Relaxed crystal structures

Li2H (P-3m1), relaxed in rev-vdW-DF2:
{"group": "P-3m1", "cell": {"a": 2.836, "c": 4.979}, "sites": [["Li", "2d", "1/3", "2/3", 0.2361], ["H", "1a", 0, 0, 0]]}

Li4H3 (R-3m), relaxed in rev-vdW-DF2:
{"group": "R-3m", "cell": {"a": 2.83, "c": 28.939}, "sites": [["Li", "6c", 0, 0, 0.2932], ["Li", "6c", 0, 0, 0.1212], ["H", "3a", 0, 0, 0], ["H", "6c", 0, 0, 0.4146]]}

Li2H (R-3m), relaxed in rev-vdW-DF2:
{"group": "R-3m", "cell": {"a": 2.84, "c": 14.872}, "sites": [["Li", "6c", 0, 0, 0.2544], ["H", "3a", 0, 0, 0]]}

Li4H3 (P4/mmm), relaxed in rev-vdW-DF2:
{"group": "P4/mmm", "cell": {"a": 2.835, "c": 8.311}, "sites": [["Li", "1a", 0, 0, 0], ["Li", "2h", 0.5, 0.5, 0.2586], ["Li", "1b", 0, 0, 0.5], ["H", "2g", 0, 0, 0.2521], ["H", "1d", 0.5, 0.5, 0.5]]}

K3H2 (P-3m1), relaxed in rev-vdW-DF2:
{"group": "P-3m1", "cell": {"a": 4.068, "c": 10.52}, "sites": [["K", "1a", 0, 0, 0], ["K", "2d", "1/3", "2/3", 0.6899], ["H", "2d", "1/3", "2/3", 0.153]]}

Li4H3 (R3m), relaxed in rev-vdW-DF2:
{"group": "R3m", "cell": {"a": 2.816, "c": 29.302}, "sites": [["Li", "3a", 0, 0, 0.7083], ["Li", "3a", 0, 0, 0.6243], ["Li", "3a", 0, 0, 0.1217], ["Li", "3a", 0, 0, 0.8777], ["H", "3a", 0, 0, -0.0004], ["H", "3a", 0, 0, 0.4154], ["H", "3a", 0, 0, 0.2504]]}

Li3H2 (P63/mmc), relaxed in rev-vdW-DF2:
{"group": "P6_3/mmc", "cell": {"a": 2.814, "c": 14.844}, "sites": [["Li", "2b", 0, 0, 0.25], ["Li", "4f", "1/3", "2/3", 0.5879], ["H", "4f", "1/3", "2/3", 0.164]]}

Li3H2 (R-3m), relaxed in rev-vdW-DF2:
{"group": "R-3m", "cell": {"a": 2.797, "c": 22.643}, "sites": [["Li", "3a", 0, 0, 0], ["Li", "6c", 0, 0, 0.1093], ["H", "6c", 0, 0, 0.2781]]}

Li4H3 (P-3m1), relaxed in rev-vdW-DF2:
{"group": "P-3m1", "cell": {"a": 2.807, "c": 9.871}, "sites": [["Li", "2d", "1/3", "2/3", 0.8826], ["Li", "2d", "1/3", "2/3", 0.6317], ["H", "1a", 0, 0, 0], ["H", "2d", "1/3", "2/3", 0.2444]]}

Li5H3 (P-3m1), relaxed in rev-vdW-DF2:
{"group": "P-3m1", "cell": {"a": 2.828, "c": 12.493}, "sites": [["Li", "2d", "1/3", "2/3", 0.9073], ["Li", "2d", "1/3", "2/3", 0.7085], ["Li", "1b", 0, 0, 0.5], ["H", "1a", 0, 0, 0], ["H", "2d", "1/3", "2/3", 0.1935]]}

Li4H3 (P-3m1), relaxed in r2SCAN+rVV10:
{"group": "P-3m1", "cell": {"a": 2.807, "c": 9.895}, "sites": [["Li", "2d", "1/3", "2/3", 0.8834], ["Li", "2d", "1/3", "2/3", 0.6334], ["H", "1a", 0, 0, 0], ["H", "2d", "1/3", "2/3", 0.2429]]}
